Relaxed structures from a DFT study of these cases:
- O on As's site with added H near the interface of Al2O3 on As-terminated In0.5Ga0.5As(001)
- O on As's site near the interface of Al2O3 on As-terminated In0.5Ga0.5As(001)

They can include metastable forms and reference structures, such as a clean host or a free molecule. Learned potentials proposed many of the starting structures, and made any amorphous part.

A periodic cell (Al58As55Ga24H4In24O82, net moment 1 μB), relaxed in r2SCAN:
247
Lattice="11.849 0 0 0 11.7451 0 -0.5169 -0.4714 31.2563" pbc="T T T"
As 0.874 0.714 0.203
As 4.124 4.717 0.236
As 8.083 7.752 0.237
As 7.954 2.067 0.253
As 10.601 4.824 0.42
H 5.232 5.735 0.457
As 0.626 6.491 0.532
As 3.402 9.328 0.641
As 9.564 9.703 0.642
In 11.757 2.733 1.561
In 5.733 8.723 1.56
Ga 2.587 11.453 1.602
In 5.689 2.922 1.692
Ga 8.488 0.001 1.753
Ga 2.582 5.706 1.921
Ga 8.95 5.938 1.858
In 11.638 8.606 1.903
As 4.046 1.298 3.005
As 10.04 1.377 3.121
As 7.331 4.417 3.121
As 4.131 7.19 3.194
As 7.201 10.174 3.204
As 1.364 4.1 3.297
As 1.338 10.132 3.316
As 10.067 7.283 3.519
Ga 8.635 2.825 4.574
In 5.593 11.661 4.633
Ga 2.789 2.715 4.679
In 5.645 5.711 4.707
Ga 2.747 8.634 4.683
In 11.526 11.61 4.687
In 11.651 5.628 4.766
Ga 8.582 8.748 4.772
As 1.356 1.296 6.132
As 7.257 1.361 6.072
As 4.06 10.156 6.137
As 4.083 4.206 6.176
As 9.954 4.222 6.156
As 1.373 7.18 6.156
As 7.207 7.237 6.17
As 9.963 10.177 6.212
Ga 8.592 -0.086 7.606
In 5.699 2.776 7.635
In 11.602 2.772 7.602
Ga 2.685 5.699 7.611
Ga 8.591 5.743 7.587
In 11.588 8.643 7.615
Ga 2.69 11.583 7.617
In 5.643 8.724 7.657
As 4.026 7.195 9.042
As 4.066 1.314 9.074
As 9.986 1.329 9.073
As 1.284 4.281 9.097
As 7.251 4.294 9.091
As 9.953 7.186 9.067
As 1.323 10.13 9.082
As 7.248 10.212 9.108
Ga 2.688 2.796 10.497
Ga 8.653 2.825 10.515
In 5.598 5.76 10.532
Ga 2.663 8.624 10.525
Ga 8.607 8.686 10.528
In 5.671 -0.071 10.622
In 11.577 -0.146 10.552
In 11.451 5.678 10.602
As 4.082 10.084 11.94
As 1.304 1.395 11.97
As 4.022 4.261 11.999
As 1.244 7.161 11.976
As 7.187 7.234 11.973
As 9.981 10.128 12.007
As 7.293 1.475 12.053
As 9.861 4.214 12.146
Ga 2.74 -0.121 13.28
Ga 8.674 -0.051 13.43
Ga 2.575 5.672 13.424
In 5.801 3.073 13.54
Ga 8.234 5.608 13.516
In 11.501 8.581 13.496
In 5.664 8.7 13.523
In 11.61 2.817 13.577
O 6.85 4.728 14.512
As 4.168 1.321 14.722
As 1.392 10.174 14.746
As 3.952 7.122 14.812
As 9.761 7.011 14.869
As 7.346 10.267 14.864
As 10.125 1.232 15.027
As 1.341 4.247 15.109
In 5.622 5.656 16.188
Ga 2.825 8.814 16.224
In 5.531 -0.224 16.341
Ga 8.718 8.758 16.273
Ga 2.803 2.538 16.366
In 11.465 5.776 16.434
In -0.074 11.474 16.525
Ga 9.489 2.232 17.199
As 6.601 7.883 17.448
As 0.691 7.971 17.444
As 4.663 3.58 17.578
As 2.139 0.552 17.683
As 7.289 1.248 17.827
As 4.657 9.498 17.802
As 10.589 9.473 17.842
H 8.137 -0.025 17.917
As 10.084 4.584 18.356
H 0.976 7.628 18.892
Al 3.143 4.001 19.34
O 1.538 4.713 19.739
O 9.736 -0.192 19.824
O 6.982 5.921 19.833
O 0.085 2.06 19.906
Al -0.041 3.848 19.909
Al 6.986 7.86 19.877
Al 1.625 1.088 19.967
Al 8.735 5.767 20.033
O 7.014 9.648 20.126
Al 7.487 1.745 20.23
O 4.627 0.332 20.347
Al 10.466 1.21 20.426
O 2.87 2.474 20.358
O 9.139 2.421 20.528
O 3.925 5.182 20.516
O 8.821 7.553 20.46
Al 8.425 10.679 20.48
O 6.108 2.777 20.746
Al 5.75 10.842 20.696
Al 4.51 1.94 20.801
Al 5.564 5.764 20.855
O 7.246 0.163 21.037
Al 2.244 5.859 21.022
O 5.539 7.535 21.078
O 1.159 -0.06 21.21
O 2.72 7.545 21.39
O 0.474 6.401 21.578
O 11.277 3.836 21.672
O 8.819 4.995 21.652
Al 9.88 8.303 21.749
O -0.245 8.911 21.815
O 9.19 9.952 21.926
Al 4.229 8.328 22.01
O 4.835 10.038 22.044
Al 9.37 3.355 22.081
O 10.54 1.002 22.253
Al 1.155 7.887 22.344
Al 0.725 10.437 22.301
O 6.281 5.132 22.394
O 4.386 2.682 22.502
Al 6.2 3.33 22.488
O 2.1 4.844 22.528
O 7.834 2.555 22.686
Al 0.28 5.045 22.66
Al 7.935 5.915 22.936
Al 2.812 3.344 22.977
O 9.307 7.184 23.04
O 2.002 9.448 22.989
Al 9.852 11.206 22.978
Al -0.38 2.085 23.347
O 1.331 2.527 23.394
Al 4.864 10.989 23.603
O 5.945 0.771 23.746
O 4.153 7.735 23.718
O 11.422 10.82 23.694
O 10.124 3.162 23.762
O 8.562 -0.023 24.022
Al 7.546 1.443 24.029
O 1.3 7.361 24.059
O 3.595 0.53 24.151
O 6.099 3.187 24.323
O -0.296 5.228 24.339
O 7.1 7.05 24.262
O 8.297 4.882 24.402
O 6.211 10.03 24.388
Al 4.697 1.937 24.495
Al 2.635 8.614 24.539
O 3.309 3.327 24.727
Al 8.833 7.596 24.724
Al 5.419 7.208 24.819
O 3.828 9.985 24.848
O 9.1 9.261 24.876
O -0.027 1.434 24.983
Al 9.979 4.52 25.017
Al 7.829 10.373 24.991
Al 6.688 4.639 25.137
Al -0.13 -0.273 25.316
Al 1.534 2.374 25.294
O 5.141 5.512 25.329
Al 0.88 6.184 25.311
Al 3.049 -0.307 25.682
O 7.957 1.681 25.798
Al 3.656 4.644 25.904
O 9.688 6.647 25.932
O 1.355 10.73 25.861
O 2.502 5.902 25.96
Al 5.388 9.882 26.009
O 2.491 1.28 26.324
O 4.996 1.939 26.304
O 1.005 3.643 26.328
O 5.365 8.122 26.344
O 2.281 8.443 26.301
O 10.365 0.053 26.459
O 9.888 3.515 26.49
Al 9.6 1.708 26.584
O 7.125 10.325 26.619
Al 6.616 2.311 26.783
O 6.835 4.08 26.779
O 0.348 6.736 26.907
O 4.423 11.09 26.912
Al 10.599 7.497 27.233
O 11.161 9.209 27.236
Al 1.151 9.54 27.301
O 3.561 3.842 27.512
Al 2.177 6.99 27.49
Al 3.54 2.015 27.58
Al 10.662 10.802 27.942
Al 1.124 3.634 28.053
Al 5.227 7.621 28.069
Al 7.742 9.992 28.246
Al 9.72 3.705 28.336
O 3.861 6.514 28.258
O 8.467 8.415 28.271
O 0.51 11.095 28.337
O 9.427 1.919 28.366
O 6.949 1.993 28.444
Al 6.776 4.838 28.374
O 6.608 6.575 28.431
O 1.799 8.448 28.642
O 1.894 2.108 28.665
O 1.704 5.288 28.739
O 9.101 11.084 28.709
Al 4.79 11.191 28.679
O -0.471 4.084 28.757
O 8.483 4.91 28.783
O 10.375 6.732 28.839
O 4.719 9.146 28.827
O 4.504 1.315 28.931
Al 3.642 4.889 29.025
O 6.595 11.126 29.046
Al 8.467 6.844 29.097
Al 8.053 0.775 29.212
O 3.006 11.036 29.224
O 5.466 4.082 29.266
Al 1.565 0.427 29.358
Al -0.058 5.722 29.39
Al 3.062 9.272 29.598
Al 5.723 2.333 29.719
H 9.487 9.448 30.476

A periodic cell (Al58As55Ga24H4In24O82, charge -1), relaxed in r2SCAN:
247
Lattice="11.849 0 0 0 11.7451 0 -0.5169 -0.4714 31.2563" pbc="T T T"
As 0.95 0.727 0.23
As 7.939 2.058 0.241
As 4.133 4.686 0.198
As 8.122 7.717 0.266
As 10.642 4.795 0.404
H 5.239 5.709 0.407
As 0.661 6.468 0.498
As 3.476 9.332 0.631
As 9.607 9.677 0.651
In 11.805 2.728 1.586
In 5.793 8.695 1.574
Ga 2.656 11.44 1.619
In 5.722 2.918 1.698
Ga 8.525 -0.021 1.756
Ga 2.623 5.681 1.908
Ga 9.01 5.904 1.871
In 11.693 8.575 1.903
As 4.115 1.272 3.034
As 10.089 1.348 3.127
As 7.392 4.384 3.135
As 4.186 7.157 3.194
As 7.263 10.143 3.227
As 1.424 4.085 3.316
As 1.4 10.1 3.321
As 10.14 7.246 3.534
Ga 8.694 2.784 4.604
Ga 2.853 2.689 4.701
In 5.723 5.694 4.717
Ga 2.816 8.604 4.7
In 5.669 11.633 4.67
In 11.593 11.582 4.699
In 11.73 5.61 4.81
Ga 8.658 8.712 4.797
As 7.345 1.306 6.121
As 1.428 1.257 6.157
As 4.192 4.158 6.183
As 10.028 4.182 6.176
As 1.474 7.144 6.2
As 7.287 7.203 6.2
As 4.142 10.111 6.166
As 10.05 10.135 6.236
In 11.665 2.727 7.637
Ga 2.827 5.654 7.632
Ga 8.674 5.697 7.625
In 5.785 2.726 7.681
In 11.678 8.612 7.657
In 5.73 8.686 7.708
Ga 2.777 11.542 7.652
Ga 8.681 11.585 7.67
As 4.174 1.246 9.124
As 10.06 1.278 9.123
As 1.427 4.216 9.073
As 7.338 4.249 9.135
As 4.166 7.122 9.112
As 10.042 7.139 9.097
As 1.435 10.076 9.126
As 7.346 10.127 9.192
Ga 2.787 2.74 10.535
In 11.654 5.668 10.547
Ga 8.715 2.773 10.579
Ga 2.803 8.572 10.578
Ga 8.69 8.563 10.647
In -0.174 11.549 10.588
In 5.787 -0.125 10.707
In 5.748 5.706 10.657
As 1.455 1.294 12.003
As 10.188 4.099 12.033
As 1.362 7.139 12.018
As 4.245 9.965 12.03
As 10.072 10.081 12.03
As 4.066 4.238 12.051
As 7.352 1.455 12.16
As 7.397 7.02 12.195
Ga 2.848 11.503 13.336
Ga 8.825 -0.079 13.485
Ga 2.615 5.625 13.525
In -0.18 8.629 13.528
In -0.123 2.64 13.628
Ga 8.872 5.447 13.608
In 5.609 2.875 13.652
In 5.809 8.55 13.664
As 1.429 10.225 14.835
As 4.154 1.126 14.88
As 3.964 7.087 14.947
As 10.046 7.088 14.936
As 7.46 10.224 14.904
As 10.032 1.33 15.084
O 6.429 4.184 15.142
As 1.361 4.183 15.181
Ga 8.214 3.581 15.565
Ga 8.795 8.709 16.338
Ga 2.858 8.873 16.316
Ga 2.735 2.417 16.432
In 5.84 -0.141 16.482
In 5.386 5.531 16.5
In -0.18 -0.225 16.556
In 11.545 5.744 16.623
H 8.678 0.945 17.469
As 7.411 1.773 17.539
As 6.6 7.838 17.477
As 0.79 7.978 17.547
As 2.037 0.509 17.805
As 4.492 3.404 17.818
As 4.749 9.576 17.841
As 10.648 9.446 17.923
As 9.949 4.544 18.321
H 1.122 7.755 19.01
Al 2.979 3.995 19.467
O 9.591 -0.172 19.667
O 1.397 4.721 19.78
Al -0.202 3.83 19.877
O 6.913 5.921 19.867
Al 6.927 7.859 19.896
Al 7.453 1.835 20.006
O -0.016 2.027 19.96
Al 8.69 5.769 19.998
Al 1.543 1.1 20.085
O 6.939 9.638 20.145
O 4.465 0.394 20.295
Al 10.371 1.122 20.446
O 8.76 7.552 20.424
Al 8.316 10.728 20.432
O 9.098 2.386 20.513
Al 5.594 10.855 20.52
O 3.824 5.204 20.565
Al 4.501 2.019 20.704
O 2.717 2.544 20.684
O 6.107 2.844 20.682
O 7.092 0.24 20.756
Al 5.49 5.773 20.882
Al 2.128 5.888 21.055
O 5.454 7.542 21.079
O 1.127 -0.062 21.304
O 2.624 7.569 21.411
O 11.157 3.863 21.638
O 8.763 5.004 21.637
O 0.382 6.424 21.62
Al 9.82 8.32 21.668
O -0.319 8.939 21.845
O 9.115 9.965 21.836
Al 9.318 3.351 22.02
Al 4.15 8.356 21.989
O 4.738 10.076 21.973
O 10.475 0.804 22.242
Al 6.185 3.352 22.439
O 6.24 5.158 22.423
Al 1.065 7.894 22.393
Al 0.645 10.443 22.366
O 4.425 2.688 22.475
O 1.996 4.803 22.513
Al 0.19 5.019 22.641
O 7.794 2.598 22.668
Al 2.713 3.217 22.685
Al 7.928 5.941 22.925
O 9.286 7.218 22.993
O 1.917 9.439 23.039
Al 9.736 10.968 23.148
Al 11.412 1.906 23.299
O 1.248 2.455 23.293
Al 4.798 11.012 23.538
O 5.892 0.776 23.729
O 10.082 3.023 23.694
O 4.103 7.755 23.702
O 11.39 10.788 23.793
O 8.467 0.071 24.001
Al 7.464 1.526 24.019
O 3.532 0.544 24.095
O 1.231 7.334 24.095
O 7.089 7.102 24.226
O 6.108 3.174 24.313
O 11.442 5.199 24.328
O 6.134 10.04 24.344
Al 4.632 1.972 24.41
O 8.309 4.9 24.401
Al 2.584 8.601 24.549
O 9.059 9.474 24.518
O 3.227 3.318 24.601
Al 8.811 7.759 24.626
Al 5.393 7.214 24.768
O 3.77 10 24.827
Al 9.95 4.324 24.901
Al 7.72 10.478 24.93
O -0.035 1.438 24.987
Al 6.671 4.652 25.095
Al 1.531 2.418 25.184
O 5.111 5.511 25.258
Al 0.82 6.109 25.319
Al -0.136 -0.247 25.373
Al 3.018 -0.271 25.645
O 7.895 1.689 25.815
Al 3.6 4.634 25.788
O 2.481 5.925 25.936
O 1.347 10.763 25.914
O 9.573 7.002 25.964
Al 5.32 9.878 25.962
O 4.939 1.979 26.249
O 0.989 3.706 26.231
O 2.453 1.323 26.268
O 5.326 8.12 26.303
O 2.249 8.467 26.315
O 10.329 0.069 26.478
O 9.859 3.485 26.453
Al 9.531 1.693 26.59
O 7.113 10.28 26.573
O 6.807 4.115 26.747
Al 6.549 2.351 26.761
O 0.308 6.729 26.911
O 4.407 11.125 26.867
Al 10.596 7.569 27.244
O 11.153 9.268 27.268
Al 1.146 9.58 27.33
O 3.519 3.872 27.437
Al 3.504 2.05 27.516
Al 2.159 7.009 27.465
Al 1.108 3.669 27.968
Al 5.214 7.64 28.034
Al 10.635 10.847 27.98
O 3.842 6.546 28.244
Al 7.696 10.038 28.236
Al 9.695 3.724 28.303
Al 6.757 4.863 28.341
O 9.381 1.947 28.367
O 6.899 2.05 28.43
O 6.594 6.599 28.415
O 8.401 8.482 28.377
O 0.478 11.15 28.368
O 1.856 2.145 28.612
Al 4.754 11.232 28.629
O 11.358 4.12 28.678
O 1.694 5.302 28.698
O 1.781 8.466 28.654
O 9.055 11.129 28.71
O 8.466 4.929 28.757
O 10.349 6.773 28.836
O 4.712 9.175 28.779
O 4.455 1.354 28.886
Al 3.621 4.905 28.963
O 6.551 11.192 28.99
Al 8.442 6.873 29.091
Al 8.001 0.822 29.195
O 5.424 4.119 29.215
O 2.986 11.052 29.19
Al 1.564 0.474 29.347
Al -0.072 5.747 29.337
Al 3.069 9.287 29.583
Al 5.663 2.371 29.7
H 9.517 9.412 30.478

A periodic cell (Al58As55Ga24H4In24O82, charge +1), relaxed in HSE06:
247
Lattice="11.849 0 0 0 11.7451 0 -0.5169 -0.4714 31.2563" pbc="T T T"
As 0.933 0.71 0.232
As 4.158 4.704 0.214
As 7.965 2.062 0.258
As 8.123 7.723 0.28
As 10.645 4.793 0.408
H 5.26 5.73 0.427
As 0.65 6.464 0.511
As 3.461 9.308 0.638
As 9.601 9.669 0.664
In 11.807 2.724 1.573
In 5.791 8.703 1.558
Ga 2.655 11.434 1.608
In 5.723 2.91 1.689
Ga 8.525 -0.023 1.758
Ga 2.622 5.691 1.904
Ga 9.005 5.897 1.869
In 11.69 8.575 1.897
As 4.117 1.27 3.021
As 10.094 1.35 3.122
As 7.386 4.372 3.131
As 4.189 7.166 3.185
As 7.252 10.14 3.218
As 1.417 4.086 3.302
As 1.395 10.097 3.311
As 10.14 7.244 3.524
Ga 8.698 2.782 4.595
In 5.66 11.628 4.649
Ga 2.851 2.689 4.677
In 5.71 5.686 4.692
Ga 2.808 8.602 4.686
In 11.589 11.578 4.676
In 11.721 5.605 4.783
Ga 8.648 8.708 4.772
As 1.425 1.253 6.133
As 7.332 1.3 6.105
As 4.174 4.167 6.173
As 10.041 4.182 6.177
As 1.451 7.141 6.184
As 7.28 7.186 6.173
As 4.137 10.115 6.156
As 10.046 10.13 6.212
In 5.775 2.732 7.638
In 11.698 2.732 7.61
Ga 2.796 5.657 7.615
Ga 8.672 5.7 7.599
In 11.664 8.612 7.625
Ga 2.764 11.547 7.63
Ga 8.674 11.581 7.629
In 5.722 8.665 7.655
As 4.162 1.268 9.101
As 10.086 1.267 9.069
As 1.422 4.222 9.107
As 7.326 4.247 9.104
As 4.133 7.143 9.082
As 10.039 7.147 9.091
As 1.41 10.079 9.108
As 7.339 10.096 9.146
Ga 8.744 2.762 10.485
In 11.612 5.661 10.547
Ga 2.82 2.76 10.552
In 5.709 5.713 10.571
Ga 2.764 8.579 10.553
Ga 8.683 8.574 10.618
In 11.663 11.55 10.56
In 5.743 11.565 10.601
As 1.42 1.326 11.982
As 7.397 1.354 11.998
As 10.08 4.127 12.038
As 1.351 7.114 12.01
As 4.195 10.001 12.006
As 10.08 10.076 12.041
As 4.171 4.238 12.109
As 7.314 7.039 12.138
Ga 2.837 -0.173 13.313
Ga 8.772 -0.098 13.441
In -0.124 2.749 13.546
In 5.928 2.86 13.53
Ga 2.642 5.629 13.504
In 11.61 8.544 13.515
Ga 8.582 5.363 13.557
In 5.783 8.603 13.59
O 7.64 4.023 14.684
As 4.208 1.292 14.792
As 1.357 10.255 14.777
As 9.888 6.98 14.897
As 3.917 7.201 14.889
As 7.4 10.247 14.895
As 10.122 1.315 15.039
As 1.333 4.243 15.144
Ga 8.507 2.953 15.992
Ga 8.784 8.727 16.26
Ga 2.79 8.958 16.284
In 5.653 -0.178 16.383
Ga 2.75 2.542 16.36
In -0.125 -0.217 16.595
In 11.506 5.783 16.565
In 5.056 5.968 16.834
As 0.72 8.014 17.497
As 6.531 8.015 17.535
H 8.488 0.628 17.589
As 2.11 0.573 17.722
As 7.289 1.562 17.652
As 4.554 3.584 17.677
As 10.596 9.472 17.873
As 4.643 9.658 17.867
As 9.954 4.518 18.255
H 1.03 7.75 18.956
Al 3.032 3.979 19.436
O 9.607 -0.161 19.682
O 1.433 4.698 19.745
O 6.898 5.945 19.837
O 0.008 2.009 19.927
Al -0.16 3.8 19.855
Al 6.929 7.882 19.933
Al 1.575 1.084 20.027
Al 8.662 5.763 19.982
Al 7.461 1.833 20.146
O 6.957 9.66 20.18
O 4.521 0.363 20.317
O 8.779 7.542 20.401
Al 10.404 1.117 20.472
O 9.126 2.395 20.507
O 2.788 2.489 20.495
O 3.845 5.198 20.538
Al 8.354 10.729 20.465
Al 5.647 10.858 20.626
O 6.059 2.814 20.71
O 7.138 0.232 20.845
Al 4.476 1.955 20.819
Al 5.493 5.788 20.885
Al 2.15 5.871 21.037
O 5.464 7.554 21.096
O 1.143 -0.087 21.238
O 2.653 7.55 21.399
O 11.171 3.889 21.595
O 8.76 5.007 21.614
O 0.411 6.416 21.594
Al 9.845 8.302 21.662
O -0.295 8.922 21.827
O 9.156 9.946 21.838
Al 9.343 3.365 22.016
Al 4.151 8.358 22.018
O 4.763 10.071 22.022
O 10.513 0.81 22.253
Al 0.664 10.44 22.338
O 6.247 5.158 22.406
Al 1.096 7.888 22.375
O 4.375 2.704 22.505
Al 6.172 3.36 22.462
O 2.012 4.814 22.509
O 7.796 2.599 22.638
Al 0.202 5.024 22.633
Al 2.74 3.3 22.9
Al 7.934 5.933 22.932
O 9.283 7.214 22.981
O 1.947 9.435 23.009
Al 9.744 10.91 23.194
Al 11.429 1.899 23.325
O 1.262 2.482 23.345
Al 4.806 11.012 23.586
O 5.9 0.795 23.712
O 10.11 3.045 23.674
O 4.114 7.752 23.718
O 11.419 10.775 23.785
O 8.481 0.071 23.998
Al 7.48 1.528 24.01
O 3.558 0.545 24.138
O 1.244 7.344 24.077
O 7.098 7.095 24.225
O 6.116 3.182 24.31
O -0.384 5.204 24.325
O 8.32 4.891 24.397
O 6.146 10.067 24.382
Al 4.659 1.958 24.468
O 9.061 9.486 24.492
Al 8.817 7.764 24.617
Al 2.589 8.607 24.554
O 3.253 3.336 24.671
Al 5.404 7.213 24.786
O 3.779 9.995 24.847
Al 9.971 4.327 24.908
O -0.029 1.413 24.997
Al 7.734 10.495 24.958
Al 6.686 4.651 25.117
Al 1.512 2.389 25.255
O 5.125 5.51 25.278
Al 0.82 6.152 25.319
Al -0.127 -0.274 25.382
Al 3.035 -0.282 25.682
O 7.903 1.689 25.807
Al 3.618 4.655 25.854
O 2.467 5.916 25.945
O 9.592 7.025 25.948
O 1.362 10.756 25.919
Al 5.342 9.871 25.997
O 2.475 1.312 26.301
O 4.962 1.982 26.277
O 0.984 3.674 26.279
O 5.344 8.115 26.317
O 2.24 8.455 26.309
O 9.867 3.477 26.45
O 10.335 0.062 26.479
Al 9.536 1.688 26.601
O 7.14 10.266 26.593
Al 6.573 2.347 26.783
O 6.821 4.11 26.761
O 0.305 6.742 26.912
O 4.428 11.12 26.885
Al 10.59 7.578 27.256
O 11.159 9.274 27.27
Al 1.149 9.571 27.337
O 3.53 3.87 27.474
Al 2.154 7.005 27.477
Al 3.513 2.049 27.557
Al 1.118 3.663 28.008
Al 10.652 10.85 27.991
Al 5.218 7.63 28.051
O 3.845 6.535 28.243
Al 9.704 3.72 28.312
Al 7.719 10.025 28.257
O 9.392 1.944 28.368
O 6.92 2.037 28.444
Al 6.768 4.861 28.36
O 6.599 6.595 28.433
O 8.429 8.47 28.379
O 0.495 11.145 28.369
O 1.878 2.139 28.641
O 11.363 4.112 28.698
O 1.693 5.303 28.717
O 1.796 8.467 28.651
O 9.074 11.125 28.721
Al 4.772 11.225 28.651
O 8.476 4.926 28.762
O 10.355 6.766 28.839
O 4.722 9.166 28.789
O 4.478 1.345 28.907
Al 3.627 4.906 28.993
O 6.57 11.178 29.006
Al 8.453 6.868 29.107
Al 8.015 0.809 29.211
O 5.443 4.108 29.233
O 3.005 11.048 29.207
Al 1.577 0.462 29.365
Al -0.076 5.741 29.354
Al 3.079 9.284 29.59
Al 5.687 2.365 29.712
H 9.499 9.415 30.491

A periodic cell (Al58As55Ga24H4In24O82, charge +1), relaxed in HSE06:
247
Lattice="11.849 0 0 0 11.7451 0 -0.5169 -0.4714 31.2563" pbc="T T T"
As 0.897 0.743 0.219
As 4.145 4.74 0.23
As 7.949 2.082 0.265
As 8.086 7.758 0.27
As 10.617 4.842 0.417
H 5.249 5.766 0.437
As 0.63 6.505 0.522
As 3.418 9.343 0.65
As 9.56 9.703 0.665
In 11.772 2.76 1.568
In 5.748 8.742 1.568
Ga 2.613 11.478 1.608
In 5.688 2.95 1.7
Ga 8.492 0.013 1.769
Ga 2.593 5.734 1.912
Ga 8.963 5.95 1.869
In 11.651 8.62 1.898
As 4.062 1.324 3.021
As 10.052 1.403 3.125
As 7.336 4.433 3.129
As 4.145 7.215 3.195
As 7.201 10.193 3.22
As 1.37 4.133 3.299
As 1.346 10.152 3.311
As 10.088 7.303 3.523
In 5.604 -0.059 4.646
Ga 8.644 2.849 4.586
Ga 2.795 2.744 4.685
In 5.656 5.739 4.709
Ga 2.754 8.658 4.685
In 11.54 11.632 4.683
In 11.664 5.656 4.774
Ga 8.596 8.77 4.777
As 1.358 1.322 6.14
As 7.26 1.387 6.089
As 4.069 10.185 6.149
As 4.095 4.238 6.184
As 9.966 4.257 6.169
As 1.376 7.209 6.17
As 7.214 7.263 6.18
As 9.977 10.206 6.217
Ga 8.601 -0.059 7.615
In 5.704 2.809 7.642
In 11.609 2.803 7.603
Ga 2.695 5.729 7.62
Ga 8.602 5.779 7.604
In 11.595 8.676 7.62
Ga 2.699 11.616 7.629
In 5.654 8.755 7.659
As 4.078 1.351 9.097
As 9.998 1.362 9.084
As 1.284 4.311 9.109
As 7.258 4.321 9.106
As 4.038 7.232 9.053
As 9.96 7.237 9.095
As 1.323 10.163 9.097
As 7.251 10.242 9.127
Ga 2.687 2.831 10.512
Ga 8.666 2.854 10.527
In 5.611 5.797 10.528
Ga 2.671 8.661 10.533
In 11.581 -0.111 10.556
In 5.685 -0.035 10.635
In 11.457 5.715 10.602
Ga 8.612 8.739 10.563
As 1.292 1.426 11.994
As 4.033 4.307 12.004
As 1.241 7.199 11.985
As 7.189 7.262 11.995
As 4.089 10.126 11.958
As 7.304 1.514 12.088
As 9.99 10.205 12.06
As 9.867 4.257 12.162
Ga 2.739 -0.084 13.296
Ga 2.586 5.719 13.421
Ga 8.663 0.008 13.502
In 5.794 3.115 13.539
Ga 8.224 5.63 13.537
In 11.5 8.615 13.499
In 5.666 8.732 13.523
In 11.622 2.882 13.581
O 6.863 4.733 14.557
As 4.176 1.357 14.731
As 3.957 7.167 14.822
As 1.382 10.201 14.758
As 9.767 7.045 14.877
As 7.359 10.275 14.896
As 10.174 1.32 15.146
As 1.37 4.274 15.111
In 5.591 5.679 16.199
Ga 2.822 8.845 16.239
In 5.533 -0.215 16.31
Ga 8.733 8.77 16.312
Ga 2.809 2.558 16.379
In 11.491 5.799 16.387
In -0.031 11.461 16.588
Ga 9.127 2.555 16.968
As 6.584 7.901 17.439
As 0.69 7.97 17.451
As 4.666 3.592 17.594
As 2.175 0.558 17.705
H 8.267 0.188 17.823
As 4.674 9.54 17.804
As 7.241 1.324 17.862
As 10.614 9.473 17.884
As 10.095 4.511 18.281
H 0.988 7.611 18.892
Al 3.128 3.963 19.361
O 9.676 -0.213 19.738
O 1.509 4.656 19.734
O 6.936 5.886 19.807
O 0.066 1.96 19.937
Al -0.044 3.741 19.897
Al 6.965 7.833 19.859
Al 1.637 1.03 20.003
Al 8.674 5.694 19.999
O 7.012 9.615 20.131
O 4.625 0.304 20.343
Al 7.51 1.725 20.305
O 2.865 2.441 20.398
O 8.837 7.468 20.373
Al 10.479 1.062 20.519
O 9.19 2.339 20.535
O 3.899 5.153 20.528
Al 8.42 10.657 20.489
O 6.1 2.755 20.741
Al 5.737 10.803 20.695
Al 4.515 1.906 20.813
Al 5.536 5.748 20.861
O 7.226 0.126 21.026
Al 2.215 5.821 21.027
O 5.519 7.516 21.065
O 1.184 -0.125 21.232
O 2.709 7.503 21.398
O 11.229 3.855 21.608
O 8.798 4.953 21.62
O 0.462 6.374 21.578
Al 9.9 8.23 21.646
O -0.248 8.873 21.818
O 9.201 9.861 21.859
Al 9.392 3.32 22.033
Al 4.21 8.303 22.015
O 4.82 10.013 22.048
O 10.572 0.771 22.289
Al 0.697 10.401 22.337
O 6.285 5.123 22.391
Al 1.151 7.849 22.359
O 4.388 2.662 22.507
Al 6.191 3.326 22.474
O 2.062 4.784 22.512
O 7.824 2.545 22.629
Al 0.255 5.001 22.643
Al 2.782 3.284 22.948
Al 7.959 5.889 22.934
O 9.312 7.165 22.976
O 1.986 9.399 23.005
Al 9.769 10.82 23.231
Al -0.379 1.871 23.35
O 1.299 2.465 23.37
Al 4.836 10.971 23.607
O 5.931 0.757 23.739
O 10.145 3.015 23.688
O 4.156 7.715 23.721
O 11.451 10.712 23.8
O 8.519 0.021 24.014
Al 7.518 1.476 24.014
O 1.286 7.301 24.063
O 3.589 0.51 24.153
O 7.128 7.056 24.229
O 6.141 3.156 24.31
O -0.35 5.176 24.327
O 8.347 4.85 24.398
O 6.177 10.026 24.401
Al 4.691 1.921 24.487
O 9.085 9.44 24.51
Al 8.845 7.717 24.614
Al 2.622 8.572 24.552
O 3.294 3.31 24.698
Al 5.437 7.185 24.801
Al 10.003 4.305 24.92
O 3.808 9.96 24.86
O 0.01 1.37 25.01
Al 7.761 10.457 24.981
Al 6.715 4.619 25.128
Al 1.538 2.355 25.281
O 5.157 5.483 25.291
Al 0.849 6.132 25.321
Al -0.103 -0.316 25.392
Al 3.063 -0.315 25.697
O 7.932 1.662 25.808
Al 3.652 4.633 25.877
O 9.619 6.976 25.942
O 1.391 10.727 25.93
O 2.49 5.883 25.953
Al 5.368 9.842 26.016
O 2.506 1.28 26.317
O 4.99 1.955 26.29
O 1 3.64 26.295
O 5.37 8.086 26.333
O 2.257 8.419 26.305
O 10.356 0.034 26.485
O 9.891 3.451 26.459
Al 9.559 1.661 26.615
O 7.161 10.247 26.612
Al 6.601 2.316 26.791
O 6.845 4.079 26.772
O 0.323 6.72 26.907
O 4.454 11.09 26.899
Al 10.606 7.549 27.254
O 11.174 9.248 27.264
Al 1.167 9.539 27.336
O 3.552 3.847 27.491
Al 2.168 6.974 27.486
Al 3.534 2.027 27.575
Al 1.13 3.644 28.024
Al 10.668 10.821 27.998
Al 5.232 7.607 28.068
O 3.861 6.509 28.249
Al 9.72 3.699 28.323
Al 7.738 10.004 28.276
O 9.411 1.923 28.379
O 6.941 2.007 28.45
Al 6.782 4.836 28.371
O 6.614 6.57 28.441
O 8.449 8.447 28.372
O 0.511 11.114 28.373
O 1.896 2.121 28.649
O 1.813 8.441 28.65
O -0.472 4.089 28.718
O 1.701 5.289 28.723
O 9.091 11.106 28.73
Al 4.789 11.203 28.667
O 8.491 4.906 28.767
O 10.368 6.744 28.837
O 4.729 9.142 28.806
O 4.498 1.322 28.92
Al 3.643 4.887 29.01
O 6.587 11.15 29.028
Al 8.466 6.85 29.114
Al 8.034 0.789 29.232
O 5.46 4.084 29.248
O 3.015 11.034 29.209
Al 1.582 0.444 29.369
Al -0.071 5.722 29.374
Al 3.081 9.271 29.599
Al 5.709 2.341 29.721
H 9.46 9.456 30.494
